Relaxed surfaces of V3CrB4 (Amm2)

Miller indices refer to the conventional cell with roughly a = 5.9 Å, b = 3.0 Å, c = 8.0 Å. A slab's termination, or an adsorbate's site, needn't be the most stable one. Unless it was free, the lattice is the bulk crystal's, which may come from another functional.

A (001) slab (8 B, 2 Cr and 6 V atoms), relaxed in RPBE with the first 8 atoms held:
16
Lattice="3.0366 0 0 0 5.9407 0 0 0 20.9373" pbc="T T F"
V 0 0 6.078
Cr 0 2.97 6.217
B 1.518 1.487 6.688
B 1.518 4.454 6.688
B 1.518 0 7.711
B 1.518 2.97 7.719
V 0 1.496 8.398
V 0 4.445 8.398
V 1.518 0 10.089
Cr 1.518 2.97 10.07
B 0 1.492 10.753
B 0 4.449 10.753
B 0 2.97 11.719
B 0 0 11.767
V 1.518 1.522 12.378
V 1.518 4.419 12.378

A (001) slab with H added as an adsorbate (16 B, 4 Cr, 1 H and 12 V atoms), relaxed in RPBE with the first 16 atoms held:
33
Lattice="-6.0731 0 0 -3.0366 -5.9407 0 0 0 20.9373" pbc="T T F"
V -7.591 -4.432 6.09
V -4.555 -4.432 6.09
V -4.555 -1.509 6.09
V -1.518 -1.509 6.09
B -6.073 -2.97 6.734
B -3.037 -2.97 6.734
B -3.037 0 6.712
B 0 0 6.712
B -6.073 -4.447 7.721
B -3.037 -4.447 7.721
B -6.073 -1.494 7.721
B -3.037 -1.494 7.721
Cr -4.555 -2.97 8.383
Cr -1.518 -2.97 8.383
V -4.555 0 8.398
V -1.518 0 8.398
V -6.081 -4.458 10.075
V -3.029 -4.458 10.075
V -6.065 -1.482 10.075
V -3.044 -1.482 10.076
B -7.591 -2.985 10.716
B -4.555 -2.956 10.715
B -1.518 0 10.742
B -4.555 0 10.822
B -4.555 -4.431 11.707
B -1.518 -1.509 11.708
B -7.591 -4.467 11.811
B -4.555 -1.473 11.813
Cr -6.073 -2.97 12.215
Cr -3.037 -2.971 12.215
V -5.944 -5.94 12.463
V -0.129 0 12.463
H -4.555 -5.94 13.683

A (001) slab with H added as an adsorbate (16 B, 4 Cr, 1 H and 12 V atoms), relaxed in RPBE with the first 16 atoms held:
33
Lattice="-6.0731 0 0 -3.0366 -5.9407 0 0 0 20.9373" pbc="T T F"
V -7.591 -4.432 6.09
V -4.555 -4.432 6.09
V -4.555 -1.509 6.09
V -1.518 -1.509 6.09
B -6.073 -2.97 6.734
B -3.037 -2.97 6.734
B -3.037 0 6.712
B 0 0 6.712
B -6.073 -4.447 7.721
B -3.037 -4.447 7.721
B -6.073 -1.494 7.721
B -3.037 -1.494 7.721
Cr -4.555 -2.97 8.383
Cr -1.518 -2.97 8.383
V -4.555 0 8.398
V -1.518 0 8.398
V -6.073 -4.458 10.077
V -3.037 -4.452 10.073
V -6.073 -1.489 10.073
V -3.037 -1.482 10.077
B -4.555 -2.97 10.724
B -1.518 -2.97 10.724
B -4.56 0 10.787
B -1.513 0 10.787
B -7.591 -4.454 11.765
B -4.556 -4.454 11.765
B -4.554 -1.487 11.765
B -1.519 -1.487 11.765
Cr -6.073 -2.964 12.226
Cr -3.037 -2.977 12.226
V -3.037 0 12.408
V 0 0 12.489
H 0 0 14.209

A (001) slab with OH added as an adsorbate (16 B, 4 Cr, 1 H, 1 O and 12 V atoms), relaxed in RPBE with the first 16 atoms held:
34
Lattice="-6.0731 0 0 -3.0366 -5.9407 0 0 0 20.9373" pbc="T T F"
V -7.591 -4.432 6.09
V -4.555 -4.432 6.09
V -4.555 -1.509 6.09
V -1.518 -1.509 6.09
B -6.073 -2.97 6.734
B -3.037 -2.97 6.734
B -3.037 0 6.712
B 0 0 6.712
B -6.073 -4.447 7.721
B -3.037 -4.447 7.721
B -6.073 -1.494 7.721
B -3.037 -1.494 7.721
Cr -4.555 -2.97 8.383
Cr -1.518 -2.97 8.383
V -4.555 0 8.398
V -1.518 0 8.398
V -6.063 -4.462 10.076
V -3.047 -4.462 10.076
V -6.086 -1.481 10.074
V -3.024 -1.481 10.074
B -4.555 -2.992 10.712
B -1.518 -2.949 10.714
B -4.555 -0.002 10.757
B -1.518 0 10.83
B -7.591 -4.427 11.696
B -4.555 -1.515 11.691
B -4.555 -4.473 11.818
B -1.518 -1.465 11.817
Cr -6.072 -2.969 12.211
Cr -3.038 -2.969 12.211
V -8.971 -5.938 12.497
V -6.212 -5.938 12.497
O -7.591 -5.932 14.057
H -4.555 -0.857 14.502

A (001) slab with OH added as an adsorbate (16 B, 4 Cr, 1 H, 1 O and 12 V atoms), relaxed in RPBE with the first 16 atoms held:
34
Lattice="-6.0731 0 0 -3.0366 -5.9407 0 0 0 20.9373" pbc="T T F"
V -7.591 -4.432 6.09
V -4.555 -4.432 6.09
V -4.555 -1.509 6.09
V -1.518 -1.509 6.09
B -6.073 -2.97 6.734
B -3.037 -2.97 6.734
B -3.037 0 6.712
B 0 0 6.712
B -6.073 -4.447 7.721
B -3.037 -4.447 7.721
B -6.073 -1.494 7.721
B -3.037 -1.494 7.721
Cr -4.555 -2.97 8.383
Cr -1.518 -2.97 8.383
V -4.555 0 8.398
V -1.518 0 8.398
V -6.073 -4.459 10.072
V -3.037 -4.457 10.079
V -6.073 -1.49 10.072
V -3.037 -1.481 10.073
B -4.554 -2.97 10.717
B -1.519 -2.97 10.717
B -7.6 -5.94 10.787
B -4.546 -5.94 10.787
B -7.594 -4.453 11.768
B -4.552 -4.453 11.768
B -4.558 -1.483 11.768
B -1.515 -1.483 11.768
Cr -6.073 -2.976 12.209
Cr -3.037 -2.958 12.211
V -6.073 -5.938 12.377
V -3.037 -5.937 12.576
O -3.037 -5.874 14.397
H -3.037 -5.135 15.021
